Relaxed structures from a DFT study of Ga on As's site at the Ga core of the 30° Shockley partial in GaAs (F-43m)

They can include metastable forms and reference structures, such as a clean host or a free molecule. Learned potentials proposed many of the starting structures, and made any amorphous part.

The defect in the dipole's cell (As287Ga289, charge -2), relaxed in r2SCAN:
576
Lattice="21.4436 -19.6645 0.9696 20.3312 19.6645 -0.8532 0 0 16.0337" pbc="T T T"
As 12.491 9.396 -0.359
Ga 28.727 10.234 -0.279
As 17.197 6.127 -0.183
Ga 26.458 6.948 -0.184
As 19.488 9.396 -0.168
As 26.429 9.395 -0.201
Ga 14.822 10.216 -0.244
Ga 21.805 10.211 -0.156
As 14.84 12.679 -0.233
Ga 17.167 13.502 -0.157
As 21.919 2.852 -0.061
Ga 17.261 3.674 -0.115
Ga 24.219 3.674 -0.075
As 24.155 6.125 -0.14
Ga 19.515 6.942 -0.147
As 21.804 12.664 -0.13
Ga 24.118 13.483 -0.149
As 24.139 15.933 -0.078
As 17.214 15.963 -0.096
Ga 15.213 0.402 0.043
Ga 19.548 16.782 -0.048
As 12.967 -0.463 0.125
Ga 22.045 0.4 0.054
Ga 12.988 -2.923 0.271
Ga 26.849 -2.871 0.258
As 29.288 -6.947 0.41
As 31.635 -3.597 0.412
Ga 10.736 -6.299 0.452
Ga 31.616 -6.081 0.497
As 10.756 -3.896 0.464
As 8.396 -7.001 0.6
Ga 6.111 -2.898 0.734
Ga 33.999 -2.793 0.806
As 6.155 -0.435 0.932
As 41.12 -0.414 1.046
Ga 3.911 0.424 0.973
Ga 38.817 0.418 1.064
As 34.122 -0.34 1.216
As 4.224 2.872 1.211
Ga 6.598 3.652 1.311
As 6.642 6.12 1.389
Ga 34.476 3.782 1.511
As 34.521 6.216 1.542
Ga 8.985 6.913 1.567
Ga 11.325 10.245 1.618
As 11.431 2.79 1.694
As 32.183 3.005 1.713
As 13.69 6.12 1.723
Ga 29.901 7.021 1.708
As 29.893 9.45 1.709
As 9.585 -0.636 1.828
Ga 13.744 3.658 1.802
As 27.62 6.143 1.816
Ga 16.015 6.941 1.803
As 15.997 9.399 1.773
As 22.965 9.392 1.846
Ga 18.32 10.219 1.829
Ga 25.275 10.211 1.813
As 25.269 12.658 1.837
As 18.447 2.855 1.914
As 25.379 2.857 1.94
Ga 20.753 3.673 1.932
Ga 27.671 3.689 1.893
As 20.687 6.126 1.867
Ga 22.997 6.941 1.866
As 18.327 12.677 1.85
Ga 20.649 13.493 1.879
As 20.687 15.947 1.947
Ga 23.005 16.777 1.944
As 30.022 -0.41 2.021
As 16.333 -0.421 2.079
As 23.211 -0.422 2.076
Ga 11.784 0.369 2.08
Ga 18.614 0.406 2.06
Ga 25.502 0.403 2.06
As 18.709 -16.789 2.186
Ga 21.03 -15.962 2.163
As 21.1 -13.504 2.245
As 21.043 -3.686 2.195
Ga 16.424 -2.873 2.199
Ga 23.353 -2.875 2.205
Ga 16.5 -12.659 2.306
Ga 23.425 -12.691 2.265
As 16.502 -10.212 2.329
As 23.447 -10.232 2.292
Ga 18.812 -9.402 2.287
Ga 25.775 -9.427 2.346
As 18.789 -6.95 2.27
As 25.763 -6.967 2.316
Ga 14.17 -6.161 2.33
Ga 21.1 -6.139 2.259
As 14.14 -3.714 2.277
As 28.044 -3.688 2.301
Ga 30.364 -2.831 2.338
Ga 11.89 -9.458 2.447
Ga 28.088 -6.146 2.387
Ga 9.582 -3.03 2.426
Ga 32.161 0.648 2.38
As 30.448 -10.27 2.489
As 11.888 -7.034 2.451
As 32.787 -6.941 2.535
Ga 7.245 -6.187 2.627
Ga 35.128 -6.146 2.731
As 7.257 -3.749 2.689
As 35.176 -3.686 2.799
Ga 37.531 -2.885 2.902
As 2.754 -0.423 2.939
Ga 7.492 0.344 2.898
Ga 0.48 0.419 2.981
As 37.762 -0.429 3.098
Ga 35.487 0.379 3.172
As 7.813 2.788 3.302
As 35.61 2.865 3.448
Ga 10.188 3.562 3.638
As 10.167 6.056 3.598
Ga 33.378 7.014 3.571
As 12.493 9.4 3.648
Ga 31.086 3.853 3.734
As 31.053 6.268 3.706
Ga 12.491 6.923 3.701
Ga 28.738 10.235 3.738
As 14.946 2.849 3.845
As 17.198 6.126 3.822
Ga 26.467 6.955 3.827
As 19.489 9.399 3.836
As 26.434 9.403 3.81
Ga 14.824 10.217 3.764
Ga 21.805 10.216 3.849
As 14.842 12.681 3.78
As 28.845 2.864 3.88
Ga 17.258 3.672 3.894
Ga 24.225 3.673 3.94
As 24.163 6.127 3.873
Ga 19.513 6.944 3.86
As 21.809 12.67 3.872
Ga 17.173 13.492 3.862
Ga 24.123 13.494 3.852
As 17.225 15.949 3.94
As 24.16 15.943 3.914
Ga 15.136 0.4 4.046
As 21.924 2.855 3.954
Ga 19.555 16.776 3.973
As 12.865 -0.438 4.132
As 19.772 -0.414 4.084
As 26.635 -0.424 4.099
Ga 22.067 0.403 4.078
Ga 28.917 0.384 4.052
As 22.173 -16.787 4.159
Ga 17.572 -15.958 4.213
Ga 24.514 -15.964 4.188
As 17.578 -3.684 4.216
As 24.532 -3.695 4.233
Ga 19.878 -2.866 4.19
As 17.639 -13.499 4.291
As 24.584 -13.506 4.269
Ga 19.951 -12.682 4.259
As 19.966 -10.225 4.289
Ga 15.349 -9.4 4.346
Ga 22.283 -9.413 4.292
As 15.327 -6.955 4.335
As 22.266 -6.957 4.273
Ga 17.63 -6.134 4.275
Ga 24.586 -6.149 4.304
Ga 12.956 -2.893 4.261
Ga 26.849 -2.872 4.273
Ga 26.926 -12.714 4.355
As 13.047 -10.221 4.444
As 26.952 -10.244 4.362
As 29.295 -6.944 4.415
Ga 10.715 -6.2 4.443
As 10.695 -3.775 4.447
As 31.652 -3.589 4.409
Ga 29.285 -9.421 4.467
Ga 31.625 -6.075 4.503
As 8.4 -6.991 4.61
Ga 6.138 -2.87 4.726
Ga 34.04 -2.853 4.818
As 6.258 -0.421 4.891
Ga 3.988 0.405 4.92
Ga 32.26 0.647 4.867
As 41.142 -0.423 5.105
As 34.392 -0.437 5.204
Ga 38.861 0.416 5.155
As 4.24 2.861 5.205
Ga 6.622 3.611 5.309
As 6.653 6.094 5.387
Ga 34.519 3.763 5.482
As 34.538 6.203 5.543
Ga 8.991 6.906 5.567
Ga 11.325 10.245 5.625
As 9.434 -0.579 5.679
As 11.421 2.777 5.711
As 32.243 2.966 5.673
As 13.688 6.116 5.73
Ga 29.917 6.998 5.747
As 29.897 9.439 5.733
Ga 13.725 3.652 5.811
As 27.627 6.14 5.827
Ga 16.012 6.935 5.808
As 16.001 9.391 5.777
Ga 18.323 10.212 5.837
Ga 25.272 10.219 5.82
As 25.267 12.666 5.842
As 18.439 2.859 5.924
Ga 20.746 3.675 5.941
Ga 27.688 3.685 5.871
As 20.683 6.129 5.875
Ga 22.993 6.945 5.871
As 22.962 9.397 5.853
As 18.339 12.667 5.861
Ga 20.659 13.49 5.886
Ga 23.03 16.778 5.943
As 30.271 -0.352 6.009
As 25.393 2.855 5.953
As 20.709 15.943 5.957
As 16.296 -0.414 6.075
As 23.225 -0.418 6.109
Ga 11.605 0.325 6.108
Ga 18.585 0.408 6.062
Ga 25.526 0.402 6.105
As 18.714 -16.785 6.2
Ga 21.033 -15.958 6.176
As 21.043 -3.683 6.21
Ga 16.399 -2.865 6.206
Ga 23.354 -2.872 6.218
As 21.104 -13.5 6.255
Ga 16.508 -12.657 6.312
Ga 23.428 -12.685 6.274
As 16.505 -10.209 6.342
As 23.453 -10.226 6.299
Ga 18.814 -9.398 6.298
As 25.778 -6.955 6.321
As 18.789 -6.947 6.284
Ga 14.155 -6.138 6.337
Ga 21.1 -6.136 6.271
As 14.11 -3.691 6.278
As 28.081 -3.665 6.303
Ga 30.409 -2.793 6.342
Ga 25.782 -9.418 6.351
As 11.862 -6.984 6.445
Ga 28.106 -6.129 6.392
Ga 9.536 -2.862 6.45
As 30.45 -10.275 6.494
Ga 11.877 -9.417 6.454
As 32.786 -6.94 6.546
Ga 7.24 -6.163 6.63
As 7.252 -3.732 6.696
Ga 35.131 -6.161 6.753
As 35.179 -3.703 6.834
Ga 37.527 -2.877 6.927
As 2.844 -0.423 6.919
Ga 7.599 0.318 6.983
Ga 0.577 0.418 6.979
As 37.718 -0.414 7.156
Ga 35.431 0.456 7.237
As 7.805 2.789 7.333
As 35.611 2.909 7.471
Ga 10.169 3.573 7.636
As 10.166 6.063 7.606
Ga 33.381 7.009 7.568
Ga 31.127 3.683 7.743
As 31.095 6.151 7.715
Ga 12.489 6.923 7.705
As 12.495 9.396 7.654
Ga 28.729 10.255 7.736
As 17.192 6.129 7.833
Ga 26.46 6.954 7.829
As 19.487 9.399 7.85
As 26.432 9.405 7.814
Ga 14.83 10.2 7.769
As 14.856 12.653 7.783
As 14.935 2.851 7.853
As 28.842 2.878 7.891
Ga 17.246 3.674 7.903
Ga 24.222 3.677 7.941
As 24.156 6.13 7.878
Ga 19.509 6.944 7.87
Ga 21.803 10.218 7.859
As 21.809 12.671 7.886
Ga 17.181 13.486 7.866
Ga 24.122 13.497 7.861
As 17.24 15.941 7.946
As 24.158 15.947 7.931
Ga 29.103 0.441 8.027
As 21.918 2.855 7.959
Ga 19.575 16.774 7.98
As 12.829 -0.425 8.134
As 19.735 -0.413 8.092
As 26.776 -0.41 8.097
Ga 15.101 0.399 8.053
Ga 22.036 0.402 8.083
As 22.196 -16.784 8.16
Ga 17.59 -15.953 8.231
Ga 24.532 -15.965 8.182
As 17.558 -3.678 8.224
As 24.549 -3.684 8.235
Ga 19.862 -2.865 8.198
As 17.646 -13.494 8.301
As 24.593 -13.506 8.272
Ga 19.958 -12.679 8.27
Ga 26.935 -12.716 8.346
As 19.973 -10.222 8.296
Ga 22.29 -9.409 8.299
As 22.275 -6.952 8.279
As 15.31 -6.946 8.342
Ga 17.616 -6.13 8.284
Ga 24.596 -6.142 8.307
Ga 12.93 -2.872 8.275
Ga 26.871 -2.865 8.271
As 13.031 -10.21 8.446
As 26.956 -10.245 8.364
Ga 15.339 -9.394 8.353
As 29.296 -6.946 8.422
Ga 10.7 -6.157 8.449
As 10.663 -3.733 8.445
As 31.647 -3.588 8.428
Ga 29.287 -9.424 8.472
Ga 31.624 -6.075 8.517
As 8.393 -6.976 8.61
Ga 6.136 -2.87 8.736
Ga 34.03 -2.849 8.845
As 6.253 -0.416 8.921
Ga 3.989 0.411 8.945
As 41.234 -0.429 9.091
Ga 38.964 0.416 9.127
As 34.305 -0.409 9.215
As 4.235 2.867 9.215
Ga 6.608 3.645 9.304
As 6.645 6.116 9.396
Ga 34.531 3.773 9.528
As 34.538 6.21 9.547
Ga 8.987 6.909 9.572
Ga 11.323 10.237 9.631
As 11.413 2.788 9.715
As 13.685 6.12 9.74
Ga 29.918 7.004 9.704
As 29.894 9.445 9.714
As 9.427 -0.555 9.796
As 32.258 2.937 9.789
Ga 13.717 3.657 9.818
As 27.627 6.146 9.825
Ga 16.009 6.94 9.822
As 15.997 9.398 9.796
Ga 25.27 10.217 9.825
As 18.429 2.856 9.93
As 25.389 2.857 9.949
Ga 20.739 3.672 9.946
Ga 27.68 3.691 9.893
As 20.678 6.125 9.883
Ga 22.989 6.943 9.879
As 22.961 9.395 9.861
Ga 18.32 10.217 9.85
As 18.335 12.674 9.878
As 25.265 12.664 9.85
Ga 20.657 13.494 9.9
As 20.709 15.949 9.979
Ga 23.034 16.782 9.961
As 16.243 -0.411 10.101
As 23.24 -0.418 10.083
As 30.201 -0.398 10.133
Ga 11.601 0.343 10.127
Ga 18.546 0.404 10.077
Ga 25.545 0.404 10.06
As 18.742 -16.783 10.207
Ga 21.053 -15.959 10.18
As 21.048 -3.682 10.208
Ga 16.381 -2.861 10.219
Ga 23.36 -2.871 10.217
As 21.115 -13.501 10.262
Ga 16.513 -12.655 10.32
Ga 23.436 -12.689 10.278
As 16.508 -10.207 10.342
As 23.454 -10.23 10.306
Ga 18.818 -9.397 10.301
As 25.77 -6.963 10.327
As 18.793 -6.946 10.283
Ga 14.141 -6.128 10.349
Ga 21.104 -6.135 10.273
As 14.085 -3.681 10.292
As 28.059 -3.684 10.311
Ga 25.78 -9.425 10.354
Ga 28.095 -6.147 10.399
Ga 30.389 -2.855 10.382
As 30.446 -10.277 10.504
Ga 11.865 -9.387 10.46
As 11.836 -6.941 10.465
Ga 9.522 -2.849 10.467
Ga 32.434 0.569 10.488
As 32.785 -6.955 10.553
Ga 7.237 -6.173 10.636
Ga 35.135 -6.183 10.742
As 7.253 -3.743 10.701
As 35.172 -3.748 10.832
Ga 37.519 -2.9 10.925
As 2.857 -0.418 10.965
Ga 0.564 0.411 11.03
Ga 7.559 0.376 10.959
As 37.855 -0.448 11.101
Ga 35.618 0.404 11.192
As 7.779 2.827 11.334
As 35.672 2.891 11.46
Ga 10.151 3.577 11.63
As 10.162 6.066 11.619
Ga 33.381 7.02 11.562
Ga 31.074 3.842 11.732
As 31.06 6.26 11.712
Ga 12.487 6.922 11.717
As 12.491 9.399 11.667
Ga 28.738 10.238 11.739
As 17.188 6.122 11.843
Ga 26.463 6.958 11.832
As 26.433 9.407 11.82
Ga 14.822 10.217 11.789
As 14.838 12.678 11.808
As 14.924 2.845 11.862
As 28.833 2.88 11.899
Ga 17.243 3.666 11.914
Ga 24.218 3.675 11.943
As 24.16 6.128 11.882
Ga 19.507 6.94 11.879
As 19.486 9.395 11.858
Ga 21.803 10.215 11.868
As 21.812 12.669 11.895
Ga 17.168 13.496 11.883
Ga 24.127 13.493 11.872
As 24.169 15.947 11.946
As 21.918 2.854 11.96
As 17.217 15.953 11.968
Ga 19.552 16.777 11.994
As 19.76 -0.416 12.072
As 26.664 -0.423 12.107
Ga 15.048 0.396 12.1
Ga 22.056 0.402 12.065
Ga 28.942 0.414 12.066
As 22.189 -16.788 12.179
Ga 24.525 -15.972 12.194
Ga 17.616 -15.929 12.233
As 17.57 -3.684 12.217
As 24.54 -3.691 12.244
Ga 19.871 -2.867 12.197
As 12.74 -0.433 12.201
As 17.661 -13.478 12.307
As 24.586 -13.513 12.285
Ga 19.97 -12.67 12.275
As 19.977 -10.216 12.302
Ga 22.293 -9.407 12.306
As 15.321 -6.951 12.335
As 22.273 -6.953 12.286
Ga 17.626 -6.134 12.284
Ga 24.593 -6.147 12.316
Ga 12.924 -2.876 12.308
Ga 26.86 -2.875 12.283
Ga 26.921 -12.712 12.355
As 13.04 -10.21 12.43
As 26.941 -10.25 12.374
Ga 15.347 -9.395 12.353
As 29.268 -6.976 12.432
As 31.601 -3.675 12.428
Ga 29.271 -9.443 12.481
Ga 10.674 -6.121 12.491
Ga 31.591 -6.132 12.523
As 10.626 -3.663 12.505
As 8.387 -6.986 12.621
Ga 6.16 -2.901 12.747
Ga 33.931 -2.827 12.757
Ga 34.254 -0.457 12.949
As 6.343 -0.44 12.927
Ga 4.05 0.41 12.978
As 41.148 -0.422 13.13
Ga 38.85 0.408 13.189
As 4.242 2.871 13.228
Ga 6.597 3.676 13.313
Ga 32.211 0.694 13.389
As 6.642 6.136 13.406
Ga 34.537 3.78 13.485
As 34.535 6.218 13.541
Ga 8.987 6.916 13.585
Ga 11.324 10.243 13.646
As 11.379 2.773 13.733
As 32.21 3.071 13.734
Ga 29.903 7.016 13.741
As 29.892 9.449 13.734
Ga 13.714 3.635 13.832
As 13.675 6.103 13.752
As 27.616 6.15 13.835
Ga 16.004 6.929 13.831
As 15.994 9.389 13.802
Ga 25.27 10.207 13.836
As 18.442 2.855 13.935
Ga 27.66 3.699 13.887
As 20.683 6.124 13.89
Ga 22.993 6.94 13.885
As 22.961 9.391 13.869
Ga 18.318 10.21 13.857
As 18.333 12.667 13.881
As 25.259 12.653 13.865
Ga 20.656 13.488 13.906
As 25.373 2.857 13.957
Ga 20.748 3.671 13.953
As 20.704 15.943 13.978
Ga 23.025 16.777 13.967
As 16.314 -0.423 14.07
As 23.202 -0.424 14.095
As 30.15 -0.379 14.097
Ga 18.599 0.404 14.06
Ga 25.488 0.404 14.084
As 18.723 -16.787 14.224
Ga 21.041 -15.961 14.197
As 21.043 -3.687 14.215
Ga 16.41 -2.874 14.218
Ga 23.353 -2.876 14.225
As 21.107 -13.502 14.274
Ga 16.511 -12.65 14.322
Ga 23.43 -12.688 14.29
As 16.507 -10.205 14.348
As 23.451 -10.229 14.317
Ga 18.817 -9.398 14.309
As 25.769 -6.961 14.34
As 18.791 -6.948 14.29
Ga 14.163 -6.156 14.349
Ga 21.102 -6.139 14.282
As 14.122 -3.71 14.283
As 28.063 -3.674 14.326
Ga 11.616 0.36 14.269
Ga 11.879 -9.433 14.449
Ga 25.778 -9.423 14.368
As 11.868 -7.001 14.435
Ga 28.096 -6.14 14.411
Ga 30.398 -2.836 14.364
As 30.446 -10.271 14.514
As 32.78 -6.948 14.564
Ga 9.531 -3.001 14.629
Ga 7.234 -6.203 14.653
As 7.228 -3.769 14.738
Ga 35.114 -6.125 14.767
As 35.125 -3.663 14.812
Ga 37.465 -2.854 14.925
As 2.84 -0.421 14.948
Ga 0.559 0.414 15.004
Ga 7.341 0.407 15.025
As 37.513 -0.376 15.109
Ga 35.141 0.552 15.16
As 9.523 -0.622 15.3
As 7.756 2.836 15.336
As 35.584 2.95 15.504
As 10.155 6.066 15.63
Ga 33.379 6.999 15.577
Ga 10.151 3.579 15.662
As 31.061 6.223 15.727
Ga 12.486 6.92 15.728
Ga 31.053 3.788 15.769
As 14.951 2.844 15.869
As 28.799 2.893 15.9
Ga 28.929 0.446 16.039
As 19.753 -0.418 16.091
As 26.654 -0.42 16.097
As 22.191 -16.788 16.186
Ga 24.525 -15.965 16.208
Ga 17.579 -15.945 16.241
As 17.576 -3.689 16.23
Ga 19.875 -2.869 16.208
As 17.636 -13.488 16.315
As 24.588 -13.507 16.293
Ga 19.952 -12.678 16.284
As 19.968 -10.222 16.312
Ga 22.285 -9.412 16.317
As 15.324 -6.961 16.349
As 22.267 -6.957 16.296
Ga 17.627 -6.139 16.295
Ga 24.587 -6.15 16.327
As 24.532 -3.693 16.253
Ga 26.925 -12.707 16.375
As 13.039 -10.227 16.444
As 26.949 -10.24 16.388
Ga 15.345 -9.407 16.365
Ga 29.282 -9.423 16.492
